Relaxed structures from a DFT study of an adlayer of dmap on Si-terminated NiSi2(111)

They can include metastable forms and reference structures, such as a clean host or a free molecule. Learned potentials proposed many of the starting structures, and made any amorphous part.

A slab (C10H24N2Ni36O2Si72), relaxed in rev-vdW-DF2 with the first 54 atoms held:
146
Lattice="11.5344 0 0 -5.7672 9.9891 0 0 0 32.5" pbc="T T F"
Si 0 2.22 6
Si 3.845 2.22 6
Si 7.69 2.22 6
Si -1.922 5.55 6
Si 1.922 5.55 6
Si 5.767 5.55 6
Si -3.845 8.879 6
Si 0 8.879 6
Si 3.845 8.879 6
Ni 1.922 1.11 6.785
Ni 5.767 1.11 6.785
Ni 9.612 1.11 6.785
Ni 0 4.44 6.785
Ni 3.845 4.44 6.785
Ni 7.69 4.44 6.785
Ni -1.922 7.769 6.785
Ni 1.922 7.769 6.785
Ni 5.767 7.769 6.785
Si 0 0 7.57
Si 3.845 0 7.57
Si 7.69 0 7.57
Si -1.922 3.33 7.57
Si 1.922 3.33 7.57
Si 5.767 3.33 7.57
Si -3.845 6.659 7.57
Si 0 6.659 7.57
Si 3.845 6.659 7.57
Si 1.922 1.11 9.139
Si 5.767 1.11 9.139
Si 9.612 1.11 9.139
Si 0 4.44 9.139
Si 3.845 4.44 9.139
Si 7.69 4.44 9.139
Si -1.922 7.769 9.139
Si 1.922 7.769 9.139
Si 5.767 7.769 9.139
Ni 0 0 9.924
Ni 3.845 0 9.924
Ni 7.69 0 9.924
Ni -1.922 3.33 9.924
Ni 1.922 3.33 9.924
Ni 5.767 3.33 9.924
Ni -3.845 6.659 9.924
Ni 0 6.659 9.924
Ni 3.845 6.659 9.924
Si 0 2.22 10.709
Si 3.845 2.22 10.709
Si 7.69 2.22 10.709
Si -1.922 5.55 10.709
Si 1.922 5.55 10.709
Si 5.767 5.55 10.709
Si -3.845 8.879 10.709
Si 0 8.879 10.709
Si 3.845 8.879 10.709
Si -1.886 3.307 12.278
Si 1.953 3.308 12.278
Si 5.804 3.312 12.277
Si -3.815 6.648 12.273
Si 0.032 6.64 12.275
Si 3.875 6.642 12.279
Si -5.736 9.97 12.277
Si -1.888 9.97 12.28
Si 1.958 9.969 12.284
Ni 3.88 2.202 13.042
Ni -1.893 5.532 13.05
Ni 5.805 5.536 13.05
Ni 0.04 2.193 13.07
Ni 7.731 2.2 13.057
Ni 1.952 5.527 13.052
Ni -3.813 8.866 13.066
Ni 0.037 8.85 13.057
Ni 3.884 8.858 13.052
Si 5.803 1.087 13.83
Si 0.035 4.417 13.834
Si 3.879 4.418 13.832
Si 7.723 4.417 13.844
Si -1.887 7.752 13.85
Si 1.968 1.094 13.887
Si 9.649 1.08 13.862
Si 1.97 7.747 13.86
Si 5.8 7.751 13.868
Si 3.9 2.2 15.448
Si -1.869 5.529 15.423
Si 5.821 5.507 15.432
Si 0.051 2.17 15.476
Si 7.739 2.188 15.457
Si 1.962 5.508 15.457
Si 0.074 8.838 15.462
Si 3.906 8.849 15.466
Si -3.819 8.86 15.456
Ni 5.809 1.077 16.105
Ni 0.033 4.409 16.117
Ni 3.896 4.413 16.113
Ni 1.991 1.078 16.198
Ni 9.657 1.063 16.16
Ni 7.747 4.409 16.151
Ni 1.999 7.726 16.151
Ni 5.806 7.725 16.182
Ni -1.873 7.761 16.153
Si -3.783 6.625 16.824
Si -1.87 3.289 16.889
Si 1.966 3.298 16.949
Si 5.803 3.292 16.893
Si 0.051 6.636 16.882
Si 3.893 6.59 16.958
Si -5.719 9.963 16.951
Si -1.84 9.97 16.953
Si 1.948 9.961 16.957
H 1.662 5.538 18.506
O 1.888 3.472 18.632
O 1.855 9.976 18.644
H 6.116 1.376 18.846
H -0.079 8.534 18.979
H 4.085 4.284 19.117
H 5.971 5.614 19.091
H -3.671 9.053 19.112
N -1.713 9.847 19.096
H 4.257 1.968 19.249
C 1.991 4.77 19.235
N 3.994 6.362 19.177
H -2.36 7.833 19.172
H 5.835 7.389 19.252
C 6.529 0.512 19.397
H 2.599 1.357 19.396
H 2.214 7.479 19.436
H 3.702 8.435 19.437
C -2.682 8.817 19.536
C 3.458 5.042 19.609
C 5.414 6.43 19.576
C -0.348 9.436 19.555
C 3.643 1.16 19.666
C 3.257 7.49 19.775
H 0.01 4.63 20.067
C 1.037 4.804 20.418
H 7.865 1.738 20.565
H -2.74 8.815 20.639
H -0.443 9.138 20.617
C 7.078 0.99 20.733
H 3.608 4.96 20.705
H 5.498 6.331 20.674
H 3.75 1.135 20.766
H 1.079 5.778 20.93
H 3.303 7.433 20.879
H 1.3 4.016 21.141
H 7.511 0.149 21.298
H 6.281 1.445 21.343

A slab (C10H24N2Ni36O2Si72), relaxed in rev-vdW-DF2 with the first 54 atoms held:
146
Lattice="11.5344 0 0 -5.7672 9.9891 0 0 0 32.5" pbc="T T F"
Si 0 2.22 6
Si 3.845 2.22 6
Si 7.69 2.22 6
Si -1.922 5.55 6
Si 1.922 5.55 6
Si 5.767 5.55 6
Si -3.845 8.879 6
Si 0 8.879 6
Si 3.845 8.879 6
Ni 1.922 1.11 6.785
Ni 5.767 1.11 6.785
Ni 9.612 1.11 6.785
Ni 0 4.44 6.785
Ni 3.845 4.44 6.785
Ni 7.69 4.44 6.785
Ni -1.922 7.769 6.785
Ni 1.922 7.769 6.785
Ni 5.767 7.769 6.785
Si 0 0 7.57
Si 3.845 0 7.57
Si 7.69 0 7.57
Si -1.922 3.33 7.57
Si 1.922 3.33 7.57
Si 5.767 3.33 7.57
Si -3.845 6.659 7.57
Si 0 6.659 7.57
Si 3.845 6.659 7.57
Si 1.922 1.11 9.139
Si 5.767 1.11 9.139
Si 9.612 1.11 9.139
Si 0 4.44 9.139
Si 3.845 4.44 9.139
Si 7.69 4.44 9.139
Si -1.922 7.769 9.139
Si 1.922 7.769 9.139
Si 5.767 7.769 9.139
Ni 0 0 9.924
Ni 3.845 0 9.924
Ni 7.69 0 9.924
Ni -1.922 3.33 9.924
Ni 1.922 3.33 9.924
Ni 5.767 3.33 9.924
Ni -3.845 6.659 9.924
Ni 0 6.659 9.924
Ni 3.845 6.659 9.924
Si 0 2.22 10.709
Si 3.845 2.22 10.709
Si 7.69 2.22 10.709
Si -1.922 5.55 10.709
Si 1.922 5.55 10.709
Si 5.767 5.55 10.709
Si -3.845 8.879 10.709
Si 0 8.879 10.709
Si 3.845 8.879 10.709
Si -1.887 3.309 12.279
Si 1.958 3.309 12.277
Si 5.801 3.309 12.285
Si -3.815 6.64 12.28
Si 0.034 6.641 12.269
Si 3.884 6.639 12.283
Si -5.735 9.972 12.277
Si -1.898 9.973 12.27
Si 1.955 9.968 12.282
Ni -1.88 5.534 13.048
Ni 0.019 8.861 13.049
Ni 0.039 2.199 13.063
Ni 3.881 2.196 13.065
Ni 7.729 2.194 13.057
Ni 1.959 5.529 13.05
Ni 5.804 5.527 13.057
Ni -3.814 8.861 13.055
Ni 3.887 8.858 13.062
Si 0.043 4.421 13.842
Si 7.73 4.418 13.831
Si 1.955 7.753 13.825
Si 1.963 1.086 13.859
Si 5.809 1.089 13.867
Si 9.653 1.085 13.856
Si 3.885 4.421 13.857
Si 5.807 7.741 13.87
Si -1.895 7.75 13.859
Si 0.057 2.181 15.449
Si -1.851 5.515 15.426
Si 1.982 5.526 15.443
Si 0.008 8.849 15.431
Si -3.807 8.86 15.444
Si 3.897 2.187 15.465
Si 7.755 2.186 15.463
Si 5.83 5.501 15.497
Si 3.912 8.83 15.472
Ni 0.07 4.405 16.149
Ni 3.906 4.42 16.145
Ni 7.771 4.406 16.11
Ni 1.946 7.764 16.099
Ni 1.974 1.082 16.171
Ni 5.831 1.071 16.169
Ni 9.669 1.058 16.165
Ni -1.91 7.729 16.176
Ni 5.829 7.714 16.174
Si 0.053 6.636 16.842
Si -1.859 3.304 16.865
Si 2.006 3.321 16.902
Si 5.833 3.278 16.948
Si -5.712 9.94 16.906
Si -1.866 9.962 16.902
Si 1.976 9.95 16.947
Si 7.731 6.585 16.956
Si 3.848 6.651 16.968
O 5.948 3.315 18.636
H 5.49 5.338 18.73
O 3.74 6.759 18.667
H 1.792 7.42 18.717
H 4.028 9.128 19.043
H 8.114 4.311 19.081
H -1.68 5.853 19.124
N 2.092 9.924 19.106
H 9.326 1.456 19.188
H 7.622 2.03 19.187
N 7.802 6.368 19.189
H -2.018 7.601 19.241
H 0.324 8.745 19.225
C 5.981 4.566 19.345
H 5.852 0.518 19.353
C 2.692 7.444 19.357
H -4.277 8.389 19.428
H 5.893 7.246 19.497
C 8.313 1.267 19.566
C 7.436 4.99 19.622
C -2.33 6.608 19.589
C 3.088 8.915 19.58
C 0.736 9.673 19.646
C 6.937 7.402 19.794
H 4.144 4.101 20.373
H 2.123 5.661 20.431
C 5.178 4.375 20.62
C 2.387 6.705 20.65
H 8.316 1.287 20.672
H 7.66 4.913 20.705
H -2.241 6.545 20.69
H 3.265 9.112 20.655
H 0.782 9.601 20.747
H 7.029 7.371 20.895
H 5.624 3.568 21.224
H 5.17 5.297 21.221
H 1.54 7.179 21.169
H 3.255 6.715 21.328

A slab (C15H36N3Ni36O3Si72), relaxed in rev-vdW-DF2 with the first 54 atoms held:
165
Lattice="11.5344 0 0 -5.7672 9.9891 0 0 0 32.5" pbc="T T F"
Si 0 2.22 6
Si 3.845 2.22 6
Si 7.69 2.22 6
Si -1.922 5.55 6
Si 1.922 5.55 6
Si 5.767 5.55 6
Si -3.845 8.879 6
Si 0 8.879 6
Si 3.845 8.879 6
Ni 1.922 1.11 6.785
Ni 5.767 1.11 6.785
Ni 9.612 1.11 6.785
Ni 0 4.44 6.785
Ni 3.845 4.44 6.785
Ni 7.69 4.44 6.785
Ni -1.922 7.769 6.785
Ni 1.922 7.769 6.785
Ni 5.767 7.769 6.785
Si 0 0 7.57
Si 3.845 0 7.57
Si 7.69 0 7.57
Si -1.922 3.33 7.57
Si 1.922 3.33 7.57
Si 5.767 3.33 7.57
Si -3.845 6.659 7.57
Si 0 6.659 7.57
Si 3.845 6.659 7.57
Si 1.922 1.11 9.139
Si 5.767 1.11 9.139
Si 9.612 1.11 9.139
Si 0 4.44 9.139
Si 3.845 4.44 9.139
Si 7.69 4.44 9.139
Si -1.922 7.769 9.139
Si 1.922 7.769 9.139
Si 5.767 7.769 9.139
Ni 0 0 9.924
Ni 3.845 0 9.924
Ni 7.69 0 9.924
Ni -1.922 3.33 9.924
Ni 1.922 3.33 9.924
Ni 5.767 3.33 9.924
Ni -3.845 6.659 9.924
Ni 0 6.659 9.924
Ni 3.845 6.659 9.924
Si 0 2.22 10.709
Si 3.845 2.22 10.709
Si 7.69 2.22 10.709
Si -1.922 5.55 10.709
Si 1.922 5.55 10.709
Si 5.767 5.55 10.709
Si -3.845 8.879 10.709
Si 0 8.879 10.709
Si 3.845 8.879 10.709
Si -1.888 3.304 12.286
Si 1.951 3.31 12.281
Si 5.801 3.32 12.278
Si -3.806 6.642 12.286
Si 0.028 6.634 12.287
Si 3.875 6.643 12.274
Si -5.736 9.97 12.281
Si -1.889 9.972 12.281
Si 1.949 9.961 12.283
Ni 3.886 2.207 13.047
Ni 7.72 2.192 13.035
Ni 1.956 5.53 13.043
Ni -3.808 8.863 13.049
Ni 3.88 8.857 13.048
Ni 0.033 2.195 13.055
Ni -1.883 5.517 13.059
Ni 5.799 5.546 13.061
Ni 0.025 8.848 13.06
Si 1.959 1.093 13.842
Si 5.805 1.081 13.843
Si 3.875 4.427 13.849
Si 7.724 4.409 13.828
Si 1.96 7.747 13.85
Si 9.647 1.089 13.881
Si 0.044 4.413 13.888
Si -1.899 7.735 13.865
Si 5.804 7.772 13.889
Si 3.924 2.191 15.43
Si 7.737 2.188 15.435
Si 1.975 5.523 15.449
Si 5.796 5.548 15.447
Si 0.043 2.183 15.486
Si -1.857 5.483 15.495
Si 0.021 8.817 15.472
Si -3.793 8.879 15.459
Si 3.897 8.861 15.46
Ni 2.011 1.109 16.126
Ni 5.824 1.05 16.145
Ni 7.72 4.401 16.108
Ni 1.959 7.737 16.135
Ni 9.644 1.09 16.168
Ni 0.073 4.394 16.182
Ni 3.892 4.415 16.155
Ni -1.908 7.699 16.162
Ni 5.83 7.794 16.201
Si 5.828 3.283 16.84
Si 7.705 6.575 16.919
Si 3.888 6.663 16.881
Si -1.883 9.933 16.89
Si 1.962 9.944 16.936
Si 0.098 0.09 17.035
Si -1.895 3.325 17.012
Si 1.986 3.29 16.958
Si 0.039 6.607 16.995
O 0.126 0.389 18.711
O -1.915 3.468 18.715
O -0.03 6.691 18.712
H 2.166 7.688 18.916
H -0.496 8.691 18.899
H 3.657 1.666 19.001
H 6.025 4.923 19.016
N 7.584 6.365 19.039
N 2.18 3.19 19.1
H 7.61 3.71 19.129
H 2.862 5.189 19.051
H -2.834 8.16 19.124
H -4.608 8.354 19.089
H 9.335 0.983 19.205
H 4.275 3.322 19.167
H -1.903 5.873 19.187
H 5.497 6.614 19.158
H 3.894 9.228 19.158
N 1.856 9.728 19.161
H 0.108 2.831 19.291
H 2.059 0.532 19.422
H 5.682 0.551 19.421
H 6.997 1.729 19.369
H 1.111 5.002 19.36
C 0.083 7.914 19.443
C 3.487 2.632 19.498
C 8.592 4.008 19.542
C 6.257 5.891 19.483
C -3.785 7.757 19.502
C 9.005 0.008 19.581
C 2.103 4.589 19.578
C -2.852 5.544 19.634
C 1.551 8.335 19.562
C 6.713 0.737 19.744
C 1.046 0.907 19.66
C 1.045 2.448 19.725
H 3.527 2.511 20.597
H 6.247 5.798 20.585
H -3.809 7.788 20.605
H 1.897 8.204 20.608
H 2.294 4.617 20.667
H -2.829 5.821 20.704
H 3.305 9.961 20.686
H 6.78 0.723 20.849
H 1.056 2.743 20.792
H -1.564 7.519 20.839
C -0.493 7.729 20.845
H 8.813 2.331 20.917
C 8.78 3.426 20.943
C 0.609 0.398 21.04
H 6.153 9.314 21.016
H 0.025 6.896 21.35
H -0.3 0.927 21.365
H -1.806 3.789 21.372
H -0.327 8.641 21.438
H 7.958 3.74 21.606
H 1.397 0.583 21.788

A slab (C15H36N3Ni36O3Si72), relaxed in rev-vdW-DF2 with the first 54 atoms held:
165
Lattice="11.5344 0 0 -5.7672 9.9891 0 0 0 32.5" pbc="T T F"
Si 0 2.22 6
Si 3.845 2.22 6
Si 7.69 2.22 6
Si -1.922 5.55 6
Si 1.922 5.55 6
Si 5.767 5.55 6
Si -3.845 8.879 6
Si 0 8.879 6
Si 3.845 8.879 6
Ni 1.922 1.11 6.785
Ni 5.767 1.11 6.785
Ni 9.612 1.11 6.785
Ni 0 4.44 6.785
Ni 3.845 4.44 6.785
Ni 7.69 4.44 6.785
Ni -1.922 7.769 6.785
Ni 1.922 7.769 6.785
Ni 5.767 7.769 6.785
Si 0 0 7.57
Si 3.845 0 7.57
Si 7.69 0 7.57
Si -1.922 3.33 7.57
Si 1.922 3.33 7.57
Si 5.767 3.33 7.57
Si -3.845 6.659 7.57
Si 0 6.659 7.57
Si 3.845 6.659 7.57
Si 1.922 1.11 9.139
Si 5.767 1.11 9.139
Si 9.612 1.11 9.139
Si 0 4.44 9.139
Si 3.845 4.44 9.139
Si 7.69 4.44 9.139
Si -1.922 7.769 9.139
Si 1.922 7.769 9.139
Si 5.767 7.769 9.139
Ni 0 0 9.924
Ni 3.845 0 9.924
Ni 7.69 0 9.924
Ni -1.922 3.33 9.924
Ni 1.922 3.33 9.924
Ni 5.767 3.33 9.924
Ni -3.845 6.659 9.924
Ni 0 6.659 9.924
Ni 3.845 6.659 9.924
Si 0 2.22 10.709
Si 3.845 2.22 10.709
Si 7.69 2.22 10.709
Si -1.922 5.55 10.709
Si 1.922 5.55 10.709
Si 5.767 5.55 10.709
Si -3.845 8.879 10.709
Si 0 8.879 10.709
Si 3.845 8.879 10.709
Si -1.887 3.318 12.28
Si 1.956 3.317 12.271
Si 5.801 3.312 12.281
Si -3.815 6.639 12.28
Si 0.028 6.646 12.286
Si 3.875 6.642 12.285
Si -5.729 9.964 12.273
Si -1.894 9.962 12.287
Si 1.956 9.969 12.289
Ni 0.043 2.198 13.036
Ni 3.874 2.202 13.043
Ni 7.732 2.208 13.048
Ni 3.889 8.863 13.046
Ni -1.891 5.536 13.055
Ni 1.948 5.53 13.052
Ni 5.801 5.527 13.06
Ni -3.813 8.847 13.069
Ni 0.031 8.859 13.05
Si 1.958 1.083 13.842
Si 5.804 1.09 13.817
Si 9.655 1.091 13.839
Si 3.872 4.425 13.844
Si 0.028 4.419 13.856
Si 7.733 4.425 13.871
Si -1.88 7.748 13.887
Si 5.798 7.743 13.88
Si 1.958 7.755 13.864
Si 0.068 2.178 15.417
Si 3.89 2.195 15.434
Si 7.753 2.191 15.458
Si -1.872 5.533 15.481
Si 1.944 5.53 15.457
Si 5.835 5.507 15.457
Si -3.803 8.823 15.481
Si 0.048 8.849 15.515
Si 3.907 8.859 15.452
Ni 1.979 1.06 16.13
Ni 5.823 1.096 16.079
Ni 9.683 1.089 16.123
Ni 0.033 4.396 16.142
Ni 3.88 4.427 16.137
Ni 1.982 7.754 16.139
Ni 7.758 4.407 16.181
Ni -1.862 7.739 16.183
Ni 5.796 7.709 16.196
Si 1.968 3.289 16.842
Si 5.803 3.281 16.856
Si -3.776 6.642 16.942
Si 3.846 6.63 16.949
Si -5.717 9.964 16.899
Si 1.973 9.96 16.941
Si 3.923 0.012 16.988
Si -1.863 3.276 16.961
Si 0.088 6.624 17.02
H 7.376 2.172 18.548
O 7.722 0.124 18.634
O 4.054 0.205 18.653
O 0.175 6.47 18.711
H 2.222 5.092 18.84
H 5.795 5.807 19.045
H 1.612 7.909 19.042
H 9.884 1.034 19.126
H 0.164 2.463 19.112
H 4.565 4.506 19.116
N 3.786 6.475 19.05
H -3.734 9.936 19.08
N 9.688 3.108 19.177
C 7.767 1.416 19.261
H -0.064 4.234 19.29
H 5.111 8.081 19.284
H 3.395 8.558 19.298
H 2.652 2.334 19.426
H 7.852 4.143 19.414
H -2.223 5.167 19.427
C 4.827 5.508 19.478
C 2.452 5.95 19.495
C 1.281 6.959 19.485
C 2.976 0.206 19.603
C 9.221 1.764 19.617
C -0.435 3.248 19.596
C 4.109 7.798 19.634
C 8.892 4.207 19.761
H 5.83 1.112 20.121
H -2.352 8.144 20.106
C 2.845 1.592 20.218
C 6.84 1.373 20.462
H 2.594 5.551 20.518
H 4.894 5.508 20.581
C -2.434 9.125 20.634
H 9.382 1.697 20.713
H 3.774 1.869 20.741
H -0.362 3.14 20.694
H 4.1 7.73 20.736
H -5.114 9.351 20.69
H 2.022 1.615 20.949
H 8.929 4.154 20.865
C 0.783 7.22 20.898
H 6.876 7.63 20.88
H -0.031 7.95 20.88
H 6.811 2.349 20.974
H -1.433 9.379 21.018
H 7.184 0.613 21.183
H 0.413 6.288 21.357
C -4.667 8.625 21.385
H 1.598 7.615 21.526
N -3.337 9.049 21.779
H 6.22 8.557 22.273
H -2.681 7.111 22.422
C -2.795 8.159 22.792
H -1.805 8.514 23.112
H -3.459 8.141 23.669

A slab (C15H36N3Ni36O3Si72), relaxed in rev-vdW-DF2 with the first 54 atoms held:
165
Lattice="11.5344 0 0 -5.7672 9.9891 0 0 0 32.5" pbc="T T F"
Si 0 2.22 6
Si 3.845 2.22 6
Si 7.69 2.22 6
Si -1.922 5.55 6
Si 1.922 5.55 6
Si 5.767 5.55 6
Si -3.845 8.879 6
Si 0 8.879 6
Si 3.845 8.879 6
Ni 1.922 1.11 6.785
Ni 5.767 1.11 6.785
Ni 9.612 1.11 6.785
Ni 0 4.44 6.785
Ni 3.845 4.44 6.785
Ni 7.69 4.44 6.785
Ni -1.922 7.769 6.785
Ni 1.922 7.769 6.785
Ni 5.767 7.769 6.785
Si 0 0 7.57
Si 3.845 0 7.57
Si 7.69 0 7.57
Si -1.922 3.33 7.57
Si 1.922 3.33 7.57
Si 5.767 3.33 7.57
Si -3.845 6.659 7.57
Si 0 6.659 7.57
Si 3.845 6.659 7.57
Si 1.922 1.11 9.139
Si 5.767 1.11 9.139
Si 9.612 1.11 9.139
Si 0 4.44 9.139
Si 3.845 4.44 9.139
Si 7.69 4.44 9.139
Si -1.922 7.769 9.139
Si 1.922 7.769 9.139
Si 5.767 7.769 9.139
Ni 0 0 9.924
Ni 3.845 0 9.924
Ni 7.69 0 9.924
Ni -1.922 3.33 9.924
Ni 1.922 3.33 9.924
Ni 5.767 3.33 9.924
Ni -3.845 6.659 9.924
Ni 0 6.659 9.924
Ni 3.845 6.659 9.924
Si 0 2.22 10.709
Si 3.845 2.22 10.709
Si 7.69 2.22 10.709
Si -1.922 5.55 10.709
Si 1.922 5.55 10.709
Si 5.767 5.55 10.709
Si -3.845 8.879 10.709
Si 0 8.879 10.709
Si 3.845 8.879 10.709
Si -1.887 3.318 12.28
Si 1.957 3.317 12.271
Si 5.802 3.313 12.281
Si -3.814 6.639 12.28
Si 0.028 6.646 12.286
Si 3.876 6.643 12.284
Si -5.728 9.965 12.273
Si -1.893 9.963 12.286
Si 1.956 9.969 12.289
Ni 0.044 2.199 13.036
Ni 3.874 2.203 13.043
Ni 7.733 2.208 13.048
Ni 3.889 8.864 13.045
Ni -1.89 5.536 13.054
Ni 1.948 5.53 13.051
Ni 5.802 5.528 13.06
Ni -3.812 8.848 13.069
Ni 0.031 8.86 13.051
Si 1.959 1.083 13.842
Si 5.805 1.09 13.817
Si 9.656 1.091 13.839
Si 3.872 4.425 13.844
Si 0.028 4.42 13.855
Si 7.734 4.426 13.871
Si -1.879 7.748 13.887
Si 5.799 7.743 13.879
Si 1.959 7.755 13.864
Si 0.07 2.179 15.417
Si 3.892 2.196 15.434
Si 7.754 2.191 15.457
Si -1.871 5.534 15.48
Si 1.946 5.532 15.456
Si 5.837 5.508 15.457
Si -3.801 8.824 15.481
Si 0.049 8.85 15.515
Si 3.909 8.86 15.452
Ni 1.981 1.061 16.131
Ni 5.824 1.096 16.079
Ni 9.684 1.09 16.122
Ni 0.035 4.397 16.142
Ni 3.881 4.428 16.137
Ni 1.983 7.756 16.139
Ni 7.759 4.408 16.181
Ni -1.861 7.739 16.183
Ni 5.797 7.71 16.195
Si 1.97 3.29 16.842
Si 5.804 3.282 16.856
Si -3.775 6.643 16.942
Si 3.848 6.631 16.948
Si -5.716 9.965 16.899
Si 1.975 9.961 16.941
Si 3.924 0.012 16.988
Si -1.861 3.277 16.96
Si 0.089 6.625 17.019
H 7.383 2.177 18.539
O 7.724 0.128 18.634
O 4.056 0.198 18.653
O 0.178 6.472 18.711
H 2.226 5.094 18.84
H 5.798 5.808 19.044
N 3.79 6.477 19.049
H 1.618 7.91 19.035
H 9.886 1.038 19.128
H 0.167 2.463 19.11
H 4.567 4.507 19.115
H -3.732 9.929 19.08
N 9.693 3.111 19.175
C 7.769 1.423 19.256
H -0.057 4.234 19.287
H 5.116 8.082 19.281
H 3.4 8.56 19.298
H 2.652 2.329 19.419
H 7.86 4.151 19.411
H -2.213 5.171 19.424
C 4.83 5.51 19.477
C 2.456 5.953 19.495
C 1.286 6.963 19.483
C 2.977 0.202 19.602
C 9.223 1.768 19.616
C -0.43 3.249 19.593
C 4.115 7.799 19.632
C 8.899 4.213 19.758
H 5.827 1.127 20.109
H -2.348 8.142 20.113
C 2.844 1.589 20.214
C 6.836 1.388 20.453
H 2.597 5.556 20.518
H 4.897 5.509 20.579
C -2.431 9.125 20.638
H 9.38 1.703 20.712
H 3.772 1.869 20.737
H -0.357 3.14 20.692
H 4.107 7.731 20.734
H -5.11 9.345 20.692
H 2.021 1.612 20.944
H 8.937 4.16 20.862
C 0.789 7.23 20.895
H 6.882 7.626 20.895
H -0.023 7.962 20.874
H 6.808 2.366 20.96
H -1.43 9.382 21.02
H 7.176 0.63 21.179
H 0.417 6.301 21.357
C -4.663 8.625 21.393
H 1.606 7.625 21.52
N -3.333 9.054 21.783
H 6.224 8.562 22.28
H -2.674 7.121 22.441
C -2.789 8.171 22.803
H -1.8 8.531 23.119
H -3.453 8.16 23.68

A slab (C15H36N3Ni36O3Si72), relaxed in rev-vdW-DF2 with the first 54 atoms held:
165
Lattice="11.5344 0 0 -5.7672 9.9891 0 0 0 32.5" pbc="T T F"
Si 0 2.22 6
Si 3.845 2.22 6
Si 7.69 2.22 6
Si -1.922 5.55 6
Si 1.922 5.55 6
Si 5.767 5.55 6
Si -3.845 8.879 6
Si 0 8.879 6
Si 3.845 8.879 6
Ni 1.922 1.11 6.785
Ni 5.767 1.11 6.785
Ni 9.612 1.11 6.785
Ni 0 4.44 6.785
Ni 3.845 4.44 6.785
Ni 7.69 4.44 6.785
Ni -1.922 7.769 6.785
Ni 1.922 7.769 6.785
Ni 5.767 7.769 6.785
Si 0 0 7.57
Si 3.845 0 7.57
Si 7.69 0 7.57
Si -1.922 3.33 7.57
Si 1.922 3.33 7.57
Si 5.767 3.33 7.57
Si -3.845 6.659 7.57
Si 0 6.659 7.57
Si 3.845 6.659 7.57
Si 1.922 1.11 9.139
Si 5.767 1.11 9.139
Si 9.612 1.11 9.139
Si 0 4.44 9.139
Si 3.845 4.44 9.139
Si 7.69 4.44 9.139
Si -1.922 7.769 9.139
Si 1.922 7.769 9.139
Si 5.767 7.769 9.139
Ni 0 0 9.924
Ni 3.845 0 9.924
Ni 7.69 0 9.924
Ni -1.922 3.33 9.924
Ni 1.922 3.33 9.924
Ni 5.767 3.33 9.924
Ni -3.845 6.659 9.924
Ni 0 6.659 9.924
Ni 3.845 6.659 9.924
Si 0 2.22 10.709
Si 3.845 2.22 10.709
Si 7.69 2.22 10.709
Si -1.922 5.55 10.709
Si 1.922 5.55 10.709
Si 5.767 5.55 10.709
Si -3.845 8.879 10.709
Si 0 8.879 10.709
Si 3.845 8.879 10.709
Si -1.892 3.309 12.282
Si 1.954 3.311 12.287
Si 5.799 3.31 12.289
Si -3.813 6.644 12.277
Si 0.031 6.643 12.271
Si 3.882 6.638 12.287
Si -5.738 9.972 12.28
Si -1.897 9.975 12.272
Si 1.951 9.966 12.289
Ni -1.883 5.534 13.047
Ni 1.952 5.535 13.04
Ni 5.811 5.532 13.043
Ni 0.032 2.199 13.058
Ni 3.878 2.196 13.056
Ni 7.724 2.194 13.054
Ni -3.814 8.864 13.05
Ni 0.015 8.858 13.051
Ni 3.885 8.855 13.061
Si 0.043 4.42 13.846
Si 3.882 4.425 13.849
Si 7.727 4.418 13.835
Si 1.952 7.752 13.835
Si 1.957 1.093 13.859
Si 5.8 1.091 13.867
Si 9.647 1.084 13.862
Si -1.9 7.749 13.868
Si 5.807 7.742 13.875
Si -1.856 5.513 15.432
Si 0.001 8.846 15.441
Si -3.806 8.864 15.442
Si 0.05 2.182 15.466
Si 3.893 2.201 15.482
Si 7.743 2.184 15.468
Si 1.979 5.531 15.459
Si 5.831 5.507 15.485
Si 3.91 8.823 15.479
Ni 0.069 4.402 16.137
Ni 3.906 4.438 16.109
Ni 7.764 4.399 16.112
Ni 1.942 7.764 16.11
Ni 1.97 1.093 16.152
Ni 5.817 1.073 16.163
Ni 9.657 1.052 16.164
Ni -1.913 7.727 16.183
Ni 5.833 7.718 16.175
Si -1.854 3.304 16.871
Si 0.058 6.624 16.864
Si 1.958 9.95 16.942
Si -5.707 9.951 16.911
Si -1.884 9.971 16.913
Si 2.033 3.342 17.003
Si 5.799 3.291 16.951
Si 3.848 6.641 16.989
Si 7.726 6.577 16.963
O 5.904 3.305 18.638
O 2.081 3.357 18.682
O 3.784 6.806 18.681
H 5.472 5.329 18.764
H 0.382 2.175 18.918
H 1.806 7.351 18.859
H 4 9.202 18.976
H 9.183 1.536 19.134
H 8.095 4.264 19.064
H -1.683 5.809 19.075
N 2.035 9.927 19.065
H 7.453 2.018 19.163
N 7.806 6.324 19.182
H -2.014 7.554 19.243
H 0.314 8.676 19.172
H 5.774 0.436 19.333
C 5.968 4.546 19.361
C 2.754 7.474 19.413
H -4.241 8.344 19.424
C 8.188 1.291 19.529
C 1.107 2.737 19.541
H 5.909 7.226 19.514
C 3.082 8.973 19.544
H 0.058 4.604 19.632
C 7.432 4.948 19.616
C -2.323 6.553 19.57
C 0.691 9.612 19.607
H 2.24 0.911 19.797
C 6.96 7.364 19.797
C 0.373 3.814 20.327
C 1.899 1.768 20.429
H 4.143 4.103 20.403
H 8.204 1.304 20.634
C 5.185 4.347 20.647
H 3.276 9.222 20.604
H 10.83 1.177 20.725
H 7.672 4.866 20.696
H 2.469 5.735 20.652
H -2.217 6.461 20.667
H 0.747 9.522 20.706
H 5.962 9.628 20.741
H 2.805 2.303 20.756
H -0.516 3.408 20.833
C 2.626 6.812 20.775
H 7.068 7.335 20.897
H 1.025 4.248 21.099
H 5.624 3.517 21.226
C -0.011 0.567 21.319
H 5.207 5.256 21.267
H 1.771 7.234 21.328
H 3.536 6.972 21.375
N 1.19 1.325 21.626
H -3.301 9.633 22.025
H 11.015 0.285 22.255
C 2.076 0.576 22.5
H 2.938 1.2 22.777
H 1.542 0.291 23.419
